Relaxed surfaces of Al3SbTe3 (Amm2)

Miller indices refer to the conventional cell with roughly a = 4.2 Å, b = 10.5 Å, c = 10.1 Å. A slab's termination, or an adsorbate's site, needn't be the most stable one. Unless it was free, the lattice is the bulk crystal's, which may come from another functional.

A (113) slab (15 Al, 5 Sb and 15 Te atoms), relaxed in r2SCAN+rVV10 with the first 12 atoms held:
35
Lattice="8.4155 0 0 -3.9297 10.4655 0 0 0 26.7013" pbc="T T F"
Al 7.919 1.104 11.554
Te 1.768 5.986 11.937
Te 5.69 5.48 12.223
Al 3.786 0.102 12.66
Sb 1.803 1.814 12.756
Al -0.532 6.236 13.287
Te 6.086 1.153 13.508
Al 5.774 3.748 14.095
Te -0.376 8.63 14.478
Te 3.545 8.124 14.764
Al 1.642 2.746 15.201
Sb -0.342 4.458 15.297
Te 1.632 0.041 7.044
Sb 1.82 7.033 7.381
Al 3.906 5.888 8.14
Te -2.021 6.277 8.403
Al 3.216 1.01 8.702
Al -2.336 8.766 8.996
Te 3.926 3.39 9.461
Te -0.535 2.795 9.644
Al 2.047 7.81 9.808
Sb -0.017 9.489 10.286
Al 1.614 3.623 10.749
Te 4.232 8.992 10.941
Te 3.956 3.738 16.069
Al -2.657 8.772 16.102
Al 1.64 8.754 16.448
Al 3.796 6.275 16.741
Te 1.338 0.825 17.03
Al -0.718 5.45 17.693
Te 5.24 0.447 17.774
Al 7.423 1.696 17.812
Te 1.586 6.781 18.18
Sb -2.619 7.223 18.201
Te -0.879 3.57 19.483

A (010) slab (9 Al, 3 Sb and 9 Te atoms), relaxed in r2SCAN+rVV10:
21
Lattice="4.2485 0 0 0 9.9741 0 0 0 31.3722" pbc="T T F"
Te 0 3.276 7.242
Al 2.124 3.735 8.641
Sb 2.124 1.351 10.285
Te 2.124 5.643 10.417
Al 0 0.735 11.675
Al 2.124 3.573 11.818
Te 0 8.19 12.44
Te 0 3.06 13.503
Al 2.124 8.333 14.059
Te 2.124 0.332 15.686
Al 0 4.639 15.686
Sb 2.124 6.181 15.686
Al 2.124 8.333 17.313
Te 0 3.06 17.869
Te 0 8.19 18.932
Al 2.124 3.573 19.554
Al 0 0.735 19.697
Te 2.124 5.643 20.955
Sb 2.124 1.351 21.087
Al 2.124 3.735 22.731
Te 0 3.276 24.13

A (133) slab (15 Al, 5 Sb and 15 Te atoms), relaxed in r2SCAN+rVV10 with the first 14 atoms held:
35
Lattice="7.2643 0 0 0.417 14.6644 0 0 0 25.2264" pbc="T T F"
Te 3.055 7.631 11.342
Al 3.152 2.678 11.457
Te 2.271 0.151 11.602
Al 5.595 7.511 11.554
Al 6.871 0.093 11.704
Sb 5.816 2.492 11.783
Te 7.018 9.753 11.909
Te 3.055 11.324 13.443
Al 3.152 6.37 13.559
Te 2.271 3.844 13.703
Al 5.595 11.203 13.655
Al 6.871 3.786 13.805
Sb 5.816 6.185 13.884
Te 7.018 13.446 14.01
Te 2.646 0.092 7.151
Te 6.421 2.677 7.437
Al 4.016 2.086 7.821
Te 3.022 4.071 9.261
Te 2.91 11.096 9.364
Al 3.681 13.59 9.388
Al 5.779 4.09 9.53
Sb 6.4 13.67 9.461
Te 6.854 6.42 9.578
Al 0.566 11.626 10.063
Al 7.192 8.305 14.45
Te 2.656 0.532 15.603
Al 3.326 10.02 15.582
Te 2.147 7.617 15.688
Al 5.259 0.56 15.895
Te 6.489 2.779 16.138
Sb 5.942 9.9 16.098
Al 7.176 12.186 16.611
Al 3.783 13.357 17.131
Te 2.214 11.301 17.657
Sb 6.082 13.888 18.221

A (122) slab (12 Al, 4 Sb and 12 Te atoms), relaxed in r2SCAN+rVV10 with the first 10 atoms held:
28
Lattice="7.2643 0 0 0.417 11.1712 0 0 0 24.7789" pbc="T T F"
Te 7.018 4.724 10.854
Te 2.688 9.754 11.504
Al 7.288 9.678 11.594
Al 3.152 1.091 11.838
Sb 5.816 0.848 12.123
Te 3.055 5.978 12.656
Al 5.595 5.82 12.842
Te 7.018 7.956 13.612
Te 2.271 1.815 14.262
Al 6.871 1.738 14.352
Te 3.484 10.587 7.022
Te 6.95 1.812 7.857
Al 5.813 11.006 7.865
Te 2.738 6.533 8.441
Al 3.457 8.96 9.046
Al 0.398 6.675 9.282
Sb 6.167 8.808 9.354
Te 3.086 2.706 9.861
Al 5.642 2.517 9.997
Al 3.211 4.273 14.53
Sb 5.861 4.11 14.868
Te 3.043 9.339 15.475
Al 5.668 9.27 15.676
Al 7.053 5.908 16.321
Te 6.407 0.275 16.403
Al 3.699 7.266 16.687
Te 2.223 5.07 16.909
Sb 5.99 7.652 17.865

A (011) slab (6 Al, 2 Sb and 6 Te atoms), relaxed in r2SCAN+rVV10 with the first 7 atoms held:
14
Lattice="4.2485 0 0 0 7.2643 0 0 0 26.1314" pbc="T T F"
Al 2.124 4.529 10.247
Sb 2.124 1.865 10.622
Te 0 5.41 11.622
Al 0 0.81 11.739
Te 0 1.08 14.392
Te 2.124 5.044 14.949
Al 2.124 2.503 15.193
Te 0 0.748 7
Te 2.124 4.634 7.712
Al 2.124 2.005 7.81
Al 0 0.658 17.196
Al 2.124 4.623 17.44
Sb 2.124 1.999 17.959
Te 0 5.713 18.684
